Relaxed point defects in Hg2Ta2O7 (Fd-3m)

Each is one defect in a periodic cell, named by the atoms that it adds and removes. Nearby atoms may have rearranged, and its site needn't be the most stable one. Unless it was free, the lattice is the bulk crystal's, which may come from another functional.

One O vacancy (Hg16O55Ta16), relaxed in r2SCANh:
87
Lattice="0 10.4521 0 -10.4521 0 0 -10.4521 10.4521 10.4521" pbc="T T T"
Ta -5.209 5.25 0.002
Ta -2.589 7.87 0.001
O -1.269 9.19 0.691
O -6.507 3.952 0.762
O -3.803 1.252 1.201
O -9.206 6.655 1.201
O -11.067 1.349 1.297
O -7.098 1.36 1.311
O -9.099 3.361 1.311
O -3.897 4.537 1.313
O -5.922 6.561 1.313
O -1.897 6.563 1.297
O -3.895 8.561 1.297
O -9.11 9.844 1.297
O -11.714 3.96 1.927
O -6.498 9.196 1.927
Hg -5.176 2.509 2.456
Hg -7.95 5.282 2.456
Ta -10.438 2.642 2.592
Ta -13.053 5.258 2.614
Hg -10.465 7.877 2.597
Ta -5.2 7.858 2.614
Hg -13.034 10.446 2.597
Ta -7.816 10.473 2.592
O -3.877 6.582 3.234
O -9.103 11.807 3.311
O -9.65 3.947 3.904
O -13.731 3.961 3.91
O -11.708 5.908 3.9
O -6.497 7.18 3.91
O -11.772 9.139 3.925
O -8.482 9.193 3.908
O -4.551 9.203 3.9
O -6.511 11.26 3.904
O -11.718 12.429 3.908
Hg -5.973 4.485 4.44
O -9.091 6.557 4.485
O -14.354 11.819 4.485
Ta -10.404 5.252 5.199
Ta -7.794 7.86 5.209
Hg -10.472 10.439 5.234
Ta -5.207 10.506 5.199
Hg -7.953 12.958 5.233
Ta -13.051 13.117 5.209
Hg -13.041 7.87 5.259
O -6.506 9.2 5.858
O -11.711 14.405 5.858
O -11.016 6.562 6.511
O -7.173 6.577 6.529
O -9.111 8.559 6.512
O -14.349 9.895 6.511
O -16.376 11.814 6.513
O -12.352 11.8 6.512
O -14.333 13.738 6.529
O -9.097 14.987 6.513
O -9.208 11.703 6.605
O -14.153 6.757 6.707
O -16.953 14.41 7.132
O -11.716 9.195 7.173
Hg -15.6 7.87 7.819
Ta -10.41 7.871 7.822
Hg -18.264 10.445 7.827
Ta -13.04 10.501 7.822
Ta -15.651 13.115 7.807
Hg -10.466 13.099 7.827
Ta -18.248 15.712 7.807
Hg -13.041 15.763 7.819
O -14.347 11.8 8.51
O -9.111 17.015 8.51
O -16.935 9.139 9.089
O -13.685 9.194 9.144
O -9.716 9.191 9.138
O -11.72 11.194 9.138
O -16.949 12.43 9.149
O -18.933 14.414 9.149
O -11.771 14.428 9.089
O -11.716 17.678 9.144
O -15.003 14.404 9.151
O -16.959 16.36 9.151
O -19.562 11.801 9.795
O -14.349 17.014 9.844
Hg -15.626 10.44 10.39
Ta -10.435 10.476 10.427
Ta -18.269 13.094 10.421
Hg -13.034 13.099 10.396
Hg -10.471 15.737 10.39
Hg -18.264 18.329 10.396
